Relaxed structures from a DFT study of W on Au's site at the 1/2⟨110⟩ 60° dislocation in Au (Fm-3m)

They can include metastable forms and reference structures, such as a clean host or a free molecule. Learned potentials proposed many of the starting structures, and made any amorphous part.

The defect in the dipole's cell (Au629W), relaxed in PBEsol with the first 426 atoms held:
630
Lattice="43.9403 0 -0.7218 1.2405 28.2963 0.7132 0 0 8.6613" pbc="T T T"
Au 42.462 10.467 -0.264
Au 44.093 12.923 -0.321
Au 40.888 8.031 -0.162
Au 39.202 12.779 -0.186
Au 40.848 15.215 -0.201
Au 42.473 17.647 -0.219
Au 41.219 1.049 -0.068
Au 37.597 17.567 -0.061
Au 42.842 3.41 -0.025
Au 39.181 20.022 -0.03
Au 29.639 19.94 0.145
Au 34.386 19.933 0.081
Au 32.21 22.332 0.143
Au 37.485 22.38 0.122
Au 24.841 20.127 0.2
Au 19.93 20.302 0.224
Au 26.924 22.434 0.218
Au 33.931 24.628 0.185
Au 28.719 24.678 0.228
Au 3.418 10.666 0.269
Au 21.758 22.606 0.272
Au 39.146 24.696 0.317
Au 23.527 24.86 0.304
Au 1.867 8.208 0.388
Au 1.799 15.387 0.369
Au 20.11 27.293 0.397
Au 40.818 26.998 0.543
Au 42.774 22.468 0.58
Au 0.494 5.775 0.713
Au 44.384 24.811 0.692
Au 2.457 1.239 0.805
Au 4.097 3.591 0.917
Au 7.662 1.351 1.085
Au 18.012 1.334 1.193
Au 12.848 1.4 1.218
Au 5.761 5.899 1.224
Au 43.357 8.107 1.224
Au 40.011 10.398 1.245
Au 41.647 12.837 1.196
Au 43.294 15.285 1.17
Au 38.634 0.983 1.28
Au 9.334 3.659 1.262
Au 14.542 3.7 1.284
Au 16.305 5.97 1.303
Au 38.409 15.168 1.304
Au 40.026 17.601 1.315
Au 41.597 20.023 1.274
Au 43.805 1.14 1.448
Au 40.27 3.332 1.357
Au 41.872 5.698 1.374
Au 11.007 5.981 1.366
Au 9.122 8.33 1.445
Au 13.89 8.419 1.369
Au 15.572 10.831 1.417
Au 35.174 17.517 1.433
Au 10.721 10.801 1.496
Au 12.356 13.234 1.533
Au 17.24 13.196 1.471
Au 18.917 15.545 1.533
Au 36.775 19.988 1.486
Au 4.005 22.616 1.545
Au 2.067 27.171 1.468
Au 5.866 10.718 1.619
Au 7.485 13.149 1.627
Au 9.132 15.587 1.625
Au 14.023 15.634 1.564
Au 20.619 17.889 1.6
Au 10.79 18.008 1.618
Au 15.715 18.008 1.606
Au 32.012 19.907 1.557
Au 27.253 20.022 1.619
Au 7.477 20.34 1.625
Au 12.456 20.394 1.639
Au 34.857 22.341 1.558
Au 29.556 22.365 1.624
Au 9.081 22.722 1.625
Au 31.326 24.63 1.641
Au 5.604 24.982 1.56
Au 7.237 27.334 1.633
Au 4.296 8.295 1.67
Au 4.246 15.476 1.737
Au 5.88 17.917 1.686
Au 2.531 20.204 1.712
Au 22.399 20.224 1.661
Au 17.445 20.357 1.665
Au 40.108 22.419 1.679
Au 24.326 22.521 1.693
Au 14.144 22.739 1.703
Au 19.211 22.674 1.725
Au 36.535 24.66 1.654
Au 26.117 24.762 1.71
Au 10.732 25.063 1.705
Au 0.971 10.565 1.813
Au 2.598 13.026 1.765
Au 0.98 17.745 1.847
Au 20.953 24.951 1.775
Au 15.841 25.058 1.786
Au 38.207 26.967 1.826
Au 12.407 27.382 1.825
Au 17.54 27.356 1.858
Au 41.772 24.726 1.986
Au 43.414 27.073 2.108
Au 1.488 3.501 2.22
Au 3.093 5.848 2.314
Au 5.052 1.319 2.366
Au 10.262 1.38 2.627
Au 6.723 3.623 2.591
Au 42.462 10.467 2.623
Au 44.093 12.923 2.566
Au 44.024 20.101 2.555
Au 15.429 1.388 2.66
Au 11.938 3.695 2.737
Au 17.148 3.66 2.698
Au 40.888 8.031 2.725
Au 39.202 12.779 2.701
Au 40.848 15.215 2.687
Au 42.473 17.647 2.668
Au 41.219 1.049 2.819
Au 8.383 5.939 2.796
Au 13.651 5.997 2.784
Au 11.514 8.386 2.846
Au 16.263 8.397 2.781
Au 37.597 17.567 2.826
Au 42.842 3.41 2.863
Au 13.146 10.839 2.897
Au 14.798 13.238 2.943
Au 39.181 20.022 2.857
Au 1.439 22.538 2.922
Au 3.031 24.902 2.941
Au 6.713 8.3 2.967
Au 8.297 10.752 2.992
Au 9.92 13.196 3.019
Au 11.576 15.624 3.033
Au 16.472 15.608 2.99
Au 18.173 17.963 3.049
Au 29.639 19.94 3.032
Au 34.386 19.933 2.969
Au 32.21 22.332 3.03
Au 37.485 22.38 3.009
Au 6.548 22.679 3.028
Au 4.653 27.264 2.984
Au 5.044 13.1 3.134
Au 6.69 15.538 3.118
Au 8.333 17.971 3.086
Au 13.252 18.023 3.052
Au 24.841 20.127 3.087
Au 4.998 20.283 3.091
Au 19.93 20.302 3.111
Au 9.963 20.378 3.069
Au 14.952 20.387 3.098
Au 26.924 22.434 3.105
Au 11.613 22.74 3.112
Au 33.931 24.628 3.072
Au 28.719 24.678 3.115
Au 8.168 25.039 3.072
Au 3.418 10.666 3.156
Au 3.428 17.845 3.199
Au 21.758 22.606 3.159
Au 16.676 22.719 3.165
Au 39.146 24.696 3.204
Au 23.527 24.86 3.191
Au 18.393 25.019 3.232
Au 13.289 25.069 3.204
Au 9.827 27.364 3.191
Au 1.867 8.208 3.275
Au 1.799 15.387 3.256
Au 20.11 27.293 3.284
Au 14.975 27.384 3.3
Au 40.818 26.998 3.43
Au 42.774 22.468 3.467
Au 0.494 5.775 3.6
Au 44.384 24.811 3.579
Au 2.457 1.239 3.692
Au 4.097 3.591 3.804
Au 7.662 1.351 3.972
Au 18.012 1.334 4.08
Au 12.848 1.4 4.105
Au 9.334 3.659 4.149
Au 5.761 5.899 4.111
Au 43.357 8.107 4.111
Au 40.011 10.398 4.132
Au 41.647 12.837 4.083
Au 43.294 15.285 4.057
Au 38.634 0.983 4.167
Au 40.27 3.332 4.244
Au 14.542 3.7 4.171
Au 16.305 5.97 4.191
Au 38.409 15.168 4.191
Au 40.026 17.601 4.202
Au 41.597 20.023 4.161
Au 43.805 1.14 4.335
Au 41.872 5.698 4.261
Au 11.007 5.981 4.253
Au 9.122 8.33 4.332
Au 13.89 8.419 4.257
Au 15.572 10.831 4.304
Au 35.174 17.517 4.32
Au 10.721 10.801 4.383
Au 12.356 13.234 4.42
Au 17.24 13.196 4.358
Au 18.917 15.545 4.42
Au 32.012 19.907 4.444
Au 36.775 19.988 4.373
Au 34.857 22.341 4.445
Au 4.005 22.616 4.433
Au 5.604 24.982 4.447
Au 2.067 27.171 4.355
Au 5.866 10.718 4.506
Au 7.485 13.149 4.514
Au 9.132 15.587 4.512
Au 14.023 15.634 4.451
Au 20.619 17.889 4.487
Au 10.79 18.008 4.505
Au 15.715 18.008 4.493
Au 27.253 20.022 4.506
Au 22.399 20.224 4.548
Au 7.477 20.34 4.512
Au 12.456 20.394 4.526
Au 29.556 22.365 4.511
Au 9.081 22.722 4.512
Au 31.326 24.63 4.528
Au 36.535 24.66 4.541
Au 7.237 27.334 4.52
Au 4.296 8.295 4.557
Au 4.246 15.476 4.624
Au 5.88 17.917 4.573
Au 2.531 20.204 4.599
Au 17.445 20.357 4.552
Au 40.108 22.419 4.566
Au 24.326 22.521 4.58
Au 14.144 22.739 4.59
Au 19.211 22.674 4.612
Au 26.117 24.762 4.597
Au 10.732 25.063 4.592
Au 0.971 10.565 4.7
Au 2.598 13.026 4.652
Au 0.98 17.745 4.734
Au 20.953 24.951 4.662
Au 15.841 25.058 4.673
Au 38.207 26.968 4.713
Au 12.407 27.382 4.712
Au 17.54 27.356 4.746
Au 41.772 24.726 4.873
Au 43.414 27.073 4.996
Au 1.488 3.501 5.107
Au 3.093 5.848 5.201
Au 5.052 1.319 5.253
Au 44.024 20.101 5.442
Au 10.262 1.38 5.514
Au 15.429 1.388 5.547
Au 6.723 3.623 5.478
Au 42.462 10.467 5.51
Au 44.093 12.923 5.453
Au 11.938 3.695 5.624
Au 17.148 3.66 5.586
Au 40.888 8.031 5.612
Au 39.202 12.779 5.588
Au 40.848 15.215 5.574
Au 42.473 17.647 5.555
Au 41.219 1.049 5.706
Au 8.383 5.94 5.683
Au 13.651 5.997 5.671
Au 11.514 8.386 5.733
Au 16.263 8.397 5.668
Au 37.597 17.567 5.713
Au 39.181 20.022 5.744
Au 42.842 3.41 5.75
Au 13.145 10.839 5.784
Au 14.798 13.238 5.83
Au 1.439 22.538 5.809
Au 3.031 24.902 5.828
Au 6.713 8.3 5.855
Au 8.297 10.752 5.879
Au 9.92 13.196 5.906
Au 11.576 15.624 5.92
Au 16.472 15.608 5.877
Au 13.252 18.023 5.939
Au 18.173 17.963 5.936
Au 29.639 19.94 5.92
Au 34.386 19.933 5.856
Au 32.21 22.332 5.917
Au 37.485 22.38 5.896
Au 6.548 22.679 5.916
Au 4.653 27.264 5.871
Au 3.418 10.666 6.043
Au 5.044 13.1 6.021
Au 6.69 15.538 6.005
Au 8.333 17.971 5.973
Au 24.841 20.127 5.974
Au 4.998 20.283 5.978
Au 19.93 20.302 5.998
Au 9.963 20.378 5.956
Au 14.952 20.387 5.985
Au 26.924 22.434 5.992
Au 21.758 22.606 6.046
Au 11.613 22.74 5.999
Au 33.931 24.628 5.959
Au 28.719 24.678 6.002
Au 8.168 25.039 5.959
Au 1.799 15.387 6.143
Au 3.428 17.845 6.086
Au 16.676 22.719 6.052
Au 39.146 24.696 6.091
Au 23.527 24.86 6.078
Au 18.393 25.019 6.119
Au 13.289 25.069 6.091
Au 9.827 27.364 6.078
Au 1.867 8.208 6.162
Au 20.11 27.293 6.171
Au 14.975 27.384 6.187
Au 40.818 26.998 6.317
Au 42.774 22.468 6.354
Au 0.494 5.775 6.487
Au 44.384 24.811 6.466
Au 2.457 1.239 6.579
Au 4.097 3.591 6.692
Au 7.662 1.351 6.859
Au 43.294 15.285 6.944
Au 18.012 1.334 6.968
Au 12.848 1.4 6.992
Au 9.334 3.659 7.037
Au 5.761 5.899 6.998
Au 43.357 8.107 6.999
Au 40.011 10.398 7.019
Au 41.647 12.837 6.971
Au 41.597 20.023 7.048
Au 38.634 0.983 7.053
Au 40.27 3.332 7.131
Au 14.542 3.7 7.058
Au 41.872 5.698 7.149
Au 11.007 5.981 7.14
Au 16.305 5.97 7.078
Au 13.89 8.419 7.144
Au 38.409 15.168 7.079
Au 40.026 17.601 7.09
Au 43.805 1.14 7.223
Au 9.122 8.33 7.219
Au 15.572 10.831 7.191
Au 17.24 13.196 7.245
Au 35.174 17.517 7.208
Au 2.067 27.171 7.242
Au 10.721 10.801 7.27
Au 12.356 13.234 7.307
Au 18.917 15.545 7.307
Au 14.023 15.634 7.338
Au 32.012 19.907 7.332
Au 36.775 19.988 7.26
Au 34.857 22.341 7.333
Au 4.005 22.616 7.32
Au 5.604 24.982 7.334
Au 4.296 8.295 7.444
Au 5.866 10.718 7.393
Au 7.485 13.149 7.402
Au 9.132 15.587 7.399
Au 20.619 17.889 7.374
Au 10.79 18.008 7.392
Au 15.715 18.008 7.38
Au 27.253 20.022 7.394
Au 22.399 20.224 7.435
Au 7.477 20.34 7.399
Au 12.456 20.394 7.413
Au 17.445 20.357 7.439
Au 29.556 22.365 7.399
Au 9.081 22.722 7.399
Au 31.326 24.63 7.415
Au 36.535 24.66 7.429
Au 7.237 27.334 7.407
Au 2.598 13.026 7.539
Au 4.246 15.476 7.511
Au 5.88 17.917 7.461
Au 2.531 20.204 7.486
Au 40.108 22.419 7.454
Au 24.326 22.521 7.468
Au 14.144 22.739 7.477
Au 19.211 22.674 7.499
Au 26.117 24.762 7.485
Au 20.953 24.951 7.549
Au 10.732 25.063 7.479
Au 0.971 10.565 7.586
Au 0.98 17.745 7.621
Au 15.841 25.058 7.56
Au 38.207 26.967 7.601
Au 12.407 27.382 7.599
Au 17.54 27.356 7.633
Au 41.772 24.726 7.76
Au 43.414 27.073 7.883
Au 1.488 3.502 7.994
Au 5.052 1.319 8.14
Au 3.093 5.848 8.088
Au 44.024 20.101 8.33
Au 10.262 1.38 8.401
Au 15.429 1.388 8.434
Au 6.723 3.623 8.365
Au 11.938 3.695 8.511
Au 17.148 3.66 8.472
Au 8.383 5.939 8.569
Au 13.651 5.997 8.558
Au 11.514 8.386 8.62
Au 16.263 8.397 8.555
Au 6.713 8.3 8.741
Au 13.146 10.839 8.671
Au 14.798 13.238 8.717
Au 1.439 22.538 8.695
Au 3.031 24.902 8.715
Au 8.297 10.752 8.766
Au 9.92 13.196 8.793
Au 11.576 15.624 8.807
Au 16.472 15.608 8.764
Au 13.252 18.023 8.826
Au 18.173 17.963 8.823
Au 9.963 20.378 8.843
Au 6.548 22.679 8.802
Au 8.168 25.039 8.846
Au 4.653 27.264 8.757
Au 5.044 13.1 8.908
Au 6.69 15.538 8.892
Au 8.333 17.971 8.86
Au 4.998 20.283 8.865
Au 14.952 20.387 8.872
Au 11.613 22.74 8.886
Au 16.676 22.719 8.939
Au 3.428 17.845 8.973
Au 18.393 25.019 9.006
Au 13.289 25.069 8.977
Au 9.827 27.364 8.965
Au 14.975 27.384 9.074
Au 30.893 0.952 -0.368
Au 25.767 1.055 -0.355
Au 36.044 0.957 -0.273
Au 20.601 1.247 -0.286
Au 27.485 3.331 -0.297
Au 32.588 3.25 -0.266
Au 22.348 3.486 -0.263
Au 37.705 3.28 -0.153
Au 34.27 5.583 -0.18
Au 24.125 5.74 -0.231
Au 29.192 5.653 -0.247
Au 30.896 7.933 -0.188
Au 26 8.036 -0.206
Au 37.557 10.347 -0.156
Au 39.33 5.637 -0.107
Au 35.914 7.943 -0.141
Au 27.723 10.327 -0.149
Au 32.628 10.296 -0.128
Au 22.834 10.557 -0.099
Au 29.418 12.714 -0.072
Au 34.313 12.694 -0.107
Au 35.973 15.121 -0.09
Au 24.541 12.897 -0.035
Au 31.094 15.087 -0.019
Au 26.22 15.224 0.032
Au 32.748 17.484 0.03
Au 21.355 15.45 0.073
Au 27.898 17.572 0.097
Au 23.053 17.788 0.144
Au 30.441 26.947 0.269
Au 35.608 26.941 0.294
Au 25.275 27.102 0.326
Au 33.465 0.94 1.104
Au 28.334 0.985 1.073
Au 23.182 1.141 1.12
Au 30.029 3.288 1.15
Au 35.142 3.258 1.221
Au 24.912 3.385 1.157
Au 19.75 3.581 1.216
Au 26.644 5.646 1.229
Au 31.725 5.593 1.228
Au 21.546 5.821 1.233
Au 28.445 7.971 1.23
Au 36.796 5.598 1.3
Au 33.412 7.929 1.287
Au 38.408 7.978 1.3
Au 23.51 8.121 1.264
Au 18.648 8.319 1.305
Au 30.186 10.341 1.335
Au 35.097 10.309 1.308
Au 25.28 10.448 1.32
Au 36.759 12.731 1.305
Au 20.418 10.666 1.362
Au 31.87 12.695 1.361
Au 26.981 12.775 1.384
Au 22.109 13.004 1.428
Au 28.652 15.139 1.449
Au 33.536 15.088 1.393
Au 23.788 15.336 1.497
Au 30.322 17.502 1.509
Au 25.477 17.679 1.565
Au 33.021 26.927 1.707
Au 27.859 27.008 1.735
Au 22.687 27.2 1.809
Au 30.897 0.944 2.52
Au 25.762 1.047 2.534
Au 36.045 0.955 2.614
Au 20.596 1.244 2.602
Au 27.485 3.309 2.592
Au 32.578 3.261 2.614
Au 22.337 3.481 2.626
Au 37.707 3.279 2.733
Au 29.189 5.627 2.663
Au 34.258 5.586 2.702
Au 24.1 5.738 2.66
Au 18.941 5.907 2.71
Au 30.917 7.946 2.723
Au 35.921 7.942 2.745
Au 25.973 8.034 2.701
Au 21.056 8.217 2.726
Au 37.554 10.346 2.731
Au 39.33 5.638 2.779
Au 32.648 10.301 2.762
Au 27.725 10.36 2.759
Au 22.848 10.55 2.782
Au 17.995 10.768 2.829
Au 29.415 12.737 2.818
Au 34.318 12.698 2.782
Au 24.546 12.887 2.85
Au 35.974 15.122 2.798
Au 19.676 13.114 2.891
Au 31.095 15.095 2.869
Au 26.218 15.228 2.916
Au 32.749 17.486 2.918
Au 21.354 15.453 2.96
Au 27.899 17.569 2.984
Au 23.054 17.789 3.03
Au 30.441 26.949 3.156
Au 35.607 26.94 3.182
Au 25.272 27.097 3.214
Au 33.462 0.944 3.987
Au 28.335 0.982 3.966
Au 23.183 1.141 4.008
Au 30.028 3.292 4.042
Au 24.913 3.388 4.044
Au 35.144 3.259 4.103
Au 19.752 3.58 4.105
Au 26.647 5.649 4.081
Au 31.726 5.594 4.121
Au 21.547 5.822 4.123
Au 36.798 5.599 4.183
Au 33.412 7.929 4.179
Au 28.438 7.983 4.188
Au 38.409 7.979 4.191
Au 23.51 8.121 4.156
Au 18.648 8.32 4.197
Au 30.187 10.345 4.188
Au 35.097 10.31 4.2
Au 25.28 10.449 4.215
Au 20.418 10.667 4.242
Au 31.871 12.698 4.248
Au 36.76 12.73 4.193
Au 26.98 12.781 4.278
Au 22.109 13.007 4.31
Au 28.653 15.134 4.34
Au 33.536 15.088 4.282
Au 23.787 15.343 4.383
Au 30.322 17.5 4.397
Au 25.478 17.676 4.454
Au 33.022 26.925 4.599
Au 27.859 27.007 4.623
Au 22.688 27.201 4.696
Au 30.893 0.954 5.405
Au 25.766 1.055 5.423
Au 36.044 0.957 5.501
Au 20.601 1.247 5.49
Au 27.487 3.33 5.48
Au 32.588 3.254 5.496
Au 22.349 3.486 5.514
Au 37.706 3.28 5.62
Au 34.275 5.584 5.583
Au 24.126 5.742 5.55
Au 29.195 5.662 5.574
Au 18.945 5.906 5.597
Au 30.893 7.944 5.629
Au 35.915 7.944 5.631
Au 25.999 8.048 5.612
Au 21.065 8.218 5.612
Au 37.557 10.346 5.618
Au 39.331 5.637 5.667
Au 27.723 10.337 5.665
Au 32.629 10.298 5.652
Au 22.835 10.558 5.664
Au 17.997 10.769 5.715
Au 29.418 12.712 5.709
Au 34.313 12.693 5.67
Au 24.541 12.902 5.731
Au 35.973 15.121 5.685
Au 19.678 13.113 5.778
Au 31.093 15.086 5.759
Au 26.22 15.227 5.805
Au 21.355 15.451 5.847
Au 32.748 17.483 5.806
Au 27.899 17.57 5.87
Au 23.052 17.792 5.918
Au 30.442 26.945 6.044
Au 35.607 26.943 6.068
Au 25.275 27.1 6.102
Au 28.334 0.983 6.849
Au 33.464 0.942 6.876
Au 23.188 1.147 6.895
Au 30.033 3.289 6.925
Au 24.938 3.408 6.931
Au 35.142 3.26 6.993
Au 19.754 3.581 6.991
Au 31.772 5.568 7.002
Au 26.709 5.707 6.983
Au 21.549 5.822 7.009
W 28.445 7.986 7.04
Au 23.508 8.124 7.041
Au 36.799 5.598 7.073
Au 33.418 7.93 7.063
Au 38.404 7.977 7.077
Au 18.653 8.321 7.081
Au 30.147 10.28 7.093
Au 35.098 10.312 7.085
Au 25.245 10.482 7.102
Au 20.417 10.668 7.132
Au 31.86 12.677 7.136
Au 36.759 12.731 7.079
Au 26.979 12.785 7.163
Au 22.111 13.005 7.199
Au 28.654 15.138 7.226
Au 33.536 15.085 7.168
Au 23.787 15.343 7.271
Au 30.322 17.5 7.284
Au 25.478 17.676 7.341
Au 33.02 26.931 7.482
Au 27.86 27.008 7.509
Au 22.688 27.2 7.584
Au 18.944 5.907 8.483
Au 21.064 8.218 8.501
Au 17.997 10.768 8.604
Au 19.678 13.112 8.665

The defect in the perfect supercell (Au242W), relaxed in PBEsol with the first 39 atoms held:
243
Lattice="22.5026 0 1.4436 12.5015 21.2157 1.4436 0 0 8.6613" pbc="T T T"
Au 7.501 7.072 1.444
Au 9.168 9.429 1.444
Au 8.334 4.715 2.887
Au 10.001 7.072 2.887
Au 6.667 9.429 2.887
Au 11.668 9.429 2.887
Au 18.336 11.787 2.887
Au 23.336 11.787 2.887
Au 20.002 14.144 2.887
Au 21.669 16.501 2.887
Au 7.501 7.072 4.331
Au 9.168 9.429 4.331
Au 20.836 11.787 4.331
Au 25.836 11.787 4.331
Au 22.503 14.144 4.331
Au 8.334 4.715 5.774
Au 10.001 7.072 5.774
Au 6.667 9.429 5.774
Au 11.668 9.429 5.774
Au 18.336 11.787 5.774
Au 23.336 11.787 5.774
Au 20.002 14.144 5.774
Au 21.669 16.501 5.774
Au 7.501 7.072 7.218
Au 9.168 9.429 7.218
Au 20.836 11.787 7.218
Au 25.836 11.787 7.218
Au 22.503 14.144 7.218
Au 8.334 4.715 8.661
Au 10.001 7.072 8.661
Au 6.667 9.429 8.661
Au 11.668 9.429 8.661
Au 18.336 11.787 8.661
Au 23.336 11.787 8.661
Au 20.002 14.144 8.661
Au 21.669 16.501 8.661
Au 20.836 11.787 10.105
Au 25.836 11.787 10.105
Au 22.503 14.144 10.105
Au 2.482 -0.002 1.439
Au 7.5 0 1.441
Au 12.509 0.001 1.445
Au 19.186 2.313 1.421
Au 4.166 2.353 1.44
Au 9.166 2.356 1.445
Au 14.163 2.355 1.448
Au 5.834 4.712 1.443
Au 10.835 4.713 1.443
Au 15.834 4.718 1.449
Au 12.502 7.07 1.443
Au 17.504 7.066 1.444
Au 14.169 9.43 1.443
Au 10.835 11.788 1.443
Au 15.835 11.787 1.443
Au 12.498 14.153 1.444
Au 14.168 16.5 1.449
Au 5 0 2.888
Au 9.999 0 2.885
Au 15.02 0.001 2.884
Au 20.01 -0.001 2.851
Au 16.678 2.35 2.882
Au 1.679 2.353 2.886
Au 6.663 2.355 2.887
Au 11.669 2.355 2.889
Au 21.683 2.374 2.907
Au 3.336 4.713 2.886
Au 13.334 4.713 2.889
Au 18.34 4.697 2.884
Au 23.339 4.718 2.885
Au 5.002 7.07 2.887
Au 15.002 7.071 2.888
Au 20 7.07 2.885
Au 25.003 7.071 2.886
Au 16.669 9.429 2.886
Au 21.669 9.429 2.886
Au 26.67 9.429 2.887
Au 8.335 11.787 2.887
Au 13.335 11.789 2.885
Au 28.337 11.788 2.888
Au 10.004 14.147 2.885
Au 15.001 14.145 2.888
Au 25.004 14.147 2.887
Au 30.004 14.146 2.886
Au 11.665 16.52 2.885
Au 16.668 16.503 2.889
Au 26.672 16.507 2.886
Au 31.67 16.51 2.886
Au 13.323 18.869 2.882
Au 18.336 18.861 2.89
Au 23.337 18.861 2.888
Au 28.347 18.866 2.885
Au 33.315 18.896 2.867
Au 30.051 21.211 2.867
Au 2.482 -0.002 4.335
Au 7.503 0 4.333
Au 12.502 0.001 4.33
Au 22.486 0.004 4.335
Au 19.176 2.345 4.33
Au 4.163 2.352 4.333
Au 9.166 2.356 4.329
Au 14.177 2.351 4.331
Au 5.834 4.712 4.33
Au 10.833 4.713 4.33
Au 15.841 4.708 4.33
Au 20.829 4.726 4.33
Au 12.501 7.071 4.331
Au 17.502 7.069 4.33
Au 22.503 7.075 4.331
Au 14.168 9.43 4.33
Au 19.168 9.427 4.331
Au 24.17 9.43 4.331
Au 10.836 11.789 4.331
Au 15.835 11.787 4.331
Au 12.501 14.148 4.331
Au 17.503 14.145 4.33
Au 27.502 14.146 4.33
Au 14.162 16.509 4.331
Au 19.17 16.503 4.331
Au 24.169 16.504 4.331
Au 29.166 16.498 4.331
Au 15.826 18.865 4.33
Au 20.837 18.86 4.332
Au 25.84 18.864 4.328
Au 30.822 18.839 4.353
Au 4.994 -0.001 5.773
Au 10.002 0 5.777
Au 15.019 0.001 5.779
Au 19.997 0.001 5.814
Au 16.679 2.348 5.78
Au 1.657 2.351 5.777
Au 6.667 2.355 5.773
Au 11.668 2.355 5.771
Au 21.683 2.378 5.754
Au 3.332 4.709 5.775
Au 13.335 4.713 5.772
Au 18.339 4.697 5.776
Au 23.34 4.719 5.774
Au 5 7.069 5.775
Au 15.002 7.071 5.773
Au 20 7.069 5.777
Au 25.003 7.069 5.775
Au 16.669 9.428 5.775
Au 21.668 9.428 5.775
Au 26.669 9.427 5.774
Au 8.335 11.787 5.775
Au 13.335 11.787 5.775
Au 28.335 11.786 5.774
Au 10.003 14.147 5.776
Au 15.002 14.145 5.773
Au 25.002 14.145 5.774
Au 30.003 14.141 5.774
Au 11.664 16.519 5.778
Au 16.669 16.504 5.772
Au 26.667 16.503 5.775
Au 31.677 16.491 5.775
Au 13.326 18.867 5.78
Au 18.335 18.861 5.773
Au 23.34 18.861 5.774
Au 28.323 18.862 5.776
Au 33.329 18.872 5.775
Au 30.019 21.213 5.773
Au 7.497 -0.001 7.22
Au 12.51 0.001 7.216
Au 17.544 0.004 7.242
Au 22.459 0 7.238
Au 19.188 2.32 7.238
Au 4.166 2.353 7.217
Au 9.167 2.356 7.217
Au 14.164 2.355 7.212
Au 5.833 4.712 7.218
Au 10.836 4.713 7.216
Au 15.834 4.718 7.212
Au 20.835 4.706 7.22
Au 12.502 7.071 7.217
Au 17.505 7.064 7.217
Au 22.502 7.069 7.219
Au 14.169 9.429 7.218
Au 19.169 9.428 7.219
Au 24.169 9.429 7.217
Au 10.835 11.787 7.218
Au 15.835 11.787 7.218
Au 17.501 14.146 7.218
Au 27.503 14.145 7.219
Au 12.5 14.15 7.217
Au 14.169 16.499 7.213
Au 19.168 16.504 7.218
Au 24.169 16.504 7.218
Au 29.167 16.498 7.22
Au 30.822 18.842 7.2
Au 15.84 18.861 7.214
Au 20.837 18.86 7.217
Au 25.837 18.863 7.222
Au 4.992 0 8.663
Au 10.006 0.001 8.659
Au 15.017 0.003 8.662
Au 21.641 2.317 8.662
Au 1.658 2.351 8.658
Au 6.669 2.355 8.661
Au 11.666 2.356 8.661
Au 16.641 2.379 8.663
Au 3.33 4.71 8.659
Au 13.335 4.713 8.661
Au 18.338 4.701 8.662
Au 23.328 4.702 8.66
Au 5 7.069 8.661
Au 15.002 7.072 8.661
Au 20.003 7.069 8.662
Au 25.004 7.072 8.661
Au 16.67 9.426 8.661
Au 21.669 9.428 8.661
Au 26.672 9.433 8.661
Au 8.335 11.788 8.661
Au 13.333 11.79 8.661
Au 28.339 11.791 8.662
Au 10.001 14.147 8.661
Au 15.001 14.145 8.661
Au 25.004 14.147 8.662
Au 30.006 14.15 8.663
Au 11.666 16.515 8.661
Au 16.669 16.503 8.662
Au 26.673 16.506 8.664
Au 31.672 16.512 8.664
Au 13.362 18.838 8.66
Au 18.337 18.86 8.662
Au 23.335 18.861 8.662
Au 28.345 18.865 8.665
Au 33.322 18.897 8.683
Au 14.987 21.213 8.662
Au 20.834 4.703 10.102
Au 22.5 7.067 10.103
Au 19.169 9.429 10.105
Au 24.168 9.427 10.104
Au 17.502 14.145 10.105
Au 27.503 14.146 10.105
Au 19.168 16.503 10.106
Au 24.17 16.505 10.105
Au 29.178 16.515 10.106
Au 15.839 18.861 10.11
Au 20.837 18.86 10.106
Au 25.838 18.863 10.106
Au 30.865 18.894 10.101
W 32.504 21.213 10.104
Au 34.964 21.209 11.523
